Relaxed structures: Pmmn Ag3Sn(100) on Pn-3m Cu2O(111)

2 cells of Ag3Sn(100) on 2 of Cu2O(111), with [010] along [10-1]; the film is strained by +0.5% and −0.4% in the plane and +0.2% along its normal. The learned potential PET-MAD placed the film on the substrate, for up to three pairs of terminations. DFT then relaxed up to 6 Å on each side of the interface, with the rest of the substrate held and the rest of the film rigid, and the same atoms of each slab alone.

The interface (30 Ag, 72 Cu, 36 O and 10 Sn atoms), relaxed in r2SCAN+rVV10:
148
Lattice="5.996 0 0 0 10.3853 0 0 0 46.08" pbc="T T F"
O 2.999 1.243 6.925
O 0.001 6.436 6.925
Cu 1.519 0.443 7.579
Cu 4.487 0.474 7.596
Cu 2.973 2.923 7.591
Cu 4.517 5.636 7.579
Cu 1.489 5.667 7.596
Cu 5.971 8.116 7.591
Cu 0.066 2.376 7.808
Cu 3.064 7.569 7.808
O 2.997 4.707 8.082
O 5.995 9.9 8.082
O 5.98 3.453 9.371
O 2.982 8.646 9.371
Cu 3.002 4.97 9.92
Cu 5.988 5.177 9.949
Cu 0.004 10.162 9.92
Cu 2.99 10.37 9.949
Cu 1.473 2.617 10.043
Cu 4.5 2.603 10.036
Cu 1.502 7.796 10.036
Cu 4.471 7.809 10.043
O 2.985 1.713 10.557
O 5.983 6.906 10.557
O 0 0 11.755
O 2.998 5.193 11.755
Cu 0 1.731 12.367
Cu 2.998 1.731 12.367
Cu 1.499 4.327 12.367
Cu 4.497 4.327 12.367
Cu 0 6.923 12.367
Cu 2.998 6.923 12.367
Cu 1.499 9.52 12.367
Cu 4.497 9.52 12.367
O 0 3.462 12.979
O 2.998 8.654 12.979
O 2.998 1.731 14.203
O 0 6.923 14.203
Cu 1.499 0.865 14.815
Cu 4.497 0.865 14.815
Cu 0 3.462 14.815
Cu 2.998 3.462 14.815
Cu 1.499 6.058 14.815
Cu 4.497 6.058 14.815
Cu 0 8.654 14.815
Cu 2.998 8.654 14.815
O 0 0 15.427
O 2.998 5.193 15.427
O 0 3.462 16.651
O 2.998 8.654 16.651
Cu 0 0 17.262
Cu 2.998 0 17.262
Cu 1.499 2.596 17.262
Cu 4.497 2.596 17.262
Cu 0 5.193 17.262
Cu 2.998 5.193 17.262
Cu 1.499 7.789 17.262
Cu 4.497 7.789 17.262
O 2.998 1.731 17.874
O 0 6.923 17.874
O 0 0 19.098
O 2.998 5.193 19.098
Cu 0 1.731 19.71
Cu 2.998 1.731 19.71
Cu 1.499 4.327 19.71
Cu 4.497 4.327 19.71
Cu 0 6.923 19.71
Cu 2.998 6.923 19.71
Cu 1.499 9.52 19.71
Cu 4.497 9.52 19.71
O 0 3.462 20.322
O 2.998 8.654 20.322
O 2.998 1.731 21.546
O 0 6.923 21.546
Cu 1.499 0.865 22.158
Cu 4.497 0.865 22.158
Cu 0 3.462 22.158
Cu 2.998 3.462 22.158
Cu 1.499 6.058 22.158
Cu 4.497 6.058 22.158
Cu 0 8.654 22.158
Cu 2.998 8.654 22.158
O 0 0 22.707
O 2.998 5.193 22.707
O 5.994 3.459 23.998
O 2.996 8.651 23.998
Cu 2.977 5.171 24.519
Cu 0.018 10.364 24.519
Cu 2.998 0.017 24.619
Cu 1.512 2.577 24.618
Cu 4.475 2.588 24.623
Cu 5.992 5.21 24.619
Cu 1.481 7.77 24.618
Cu 4.514 7.78 24.623
O 2.996 1.728 25.329
O 5.993 6.92 25.33
O 2.986 5.169 26.327
O 0.005 10.362 26.327
Cu 0.057 1.718 26.882
Cu 4.488 4.287 26.889
Cu 2.936 6.91 26.883
Cu 4.499 9.481 26.889
Cu 1.507 4.317 26.958
Cu 1.483 9.509 26.958
Cu 3.042 1.689 27.278
Cu 5.945 6.882 27.279
O 0.002 3.442 27.422
O 2.989 8.634 27.421
Ag 1.456 0.878 29.286
Ag 3.02 3.515 29.305
Ag 1.534 6.07 29.287
Ag 5.966 8.709 29.304
Sn 4.455 0.932 29.367
Sn 4.531 6.124 29.367
Ag 0.051 3.524 29.683
Ag 2.939 8.716 29.683
Ag 0.003 0.011 31.745
Ag 2.988 5.202 31.745
Ag 3.018 0.072 31.845
Sn 1.535 2.628 31.836
Ag 4.48 2.644 31.84
Ag 5.97 5.266 31.846
Sn 1.453 7.822 31.836
Ag 4.506 7.837 31.84
Ag 1.5 0.869 34.221
Sn 4.493 0.893 34.221
Ag 2.988 3.512 34.221
Ag 5.994 3.518 34.222
Ag 1.5 6.062 34.221
Sn 4.493 6.085 34.221
Ag 2.988 8.704 34.221
Ag 5.994 8.711 34.222
Ag 3.037 0.041 36.631
Ag 5.95 0.041 36.628
Ag 4.494 2.612 36.615
Sn 1.494 2.655 36.611
Ag 3.037 5.234 36.631
Ag 5.95 5.234 36.628
Sn 1.494 7.848 36.611
Ag 4.494 7.805 36.615
Ag 1.494 0.852 38.982
Ag 3.018 3.492 38.962
Ag 5.969 3.492 38.961
Ag 1.494 6.045 38.982
Ag 3.018 8.685 38.962
Ag 5.969 8.685 38.961
Sn 4.492 0.863 39.225
Sn 4.492 6.056 39.225

The strained slab of Pmmn Ag3Sn(100) alone (30 Ag and 10 Sn atoms), relaxed in r2SCAN+rVV10:
40
Lattice="5.996 0 0 0 10.3853 0 0 0 23.04" pbc="T T F"
Sn 4.492 0.891 6.605
Sn 4.491 6.084 6.605
Ag 1.495 0.854 6.727
Ag 3.009 3.505 6.73
Ag 5.973 3.504 6.729
Ag 1.493 6.045 6.727
Ag 3.009 8.697 6.73
Ag 5.973 8.698 6.73
Ag 3.026 0.042 9.112
Ag 5.957 0.044 9.112
Ag 4.49 2.639 9.116
Sn 1.492 2.654 9.094
Ag 3.025 5.235 9.112
Ag 5.956 5.236 9.112
Sn 1.493 7.847 9.093
Ag 4.491 7.832 9.117
Ag 1.498 0.876 11.52
Sn 4.491 0.899 11.519
Ag 2.986 3.518 11.52
Ag 5.992 3.525 11.521
Ag 1.498 6.069 11.52
Sn 4.491 6.092 11.519
Ag 2.986 8.711 11.52
Ag 5.992 8.717 11.521
Ag 3.035 0.048 13.93
Ag 5.947 0.048 13.926
Ag 4.492 2.619 13.914
Sn 1.492 2.662 13.91
Ag 3.035 5.24 13.93
Ag 5.947 5.241 13.926
Ag 4.492 7.811 13.914
Sn 1.492 7.854 13.91
Ag 1.491 0.859 16.281
Ag 3.016 3.499 16.261
Ag 5.967 3.499 16.259
Ag 1.491 6.051 16.281
Ag 3.016 8.691 16.261
Ag 5.967 8.691 16.259
Sn 4.49 0.87 16.524
Sn 4.49 6.062 16.524
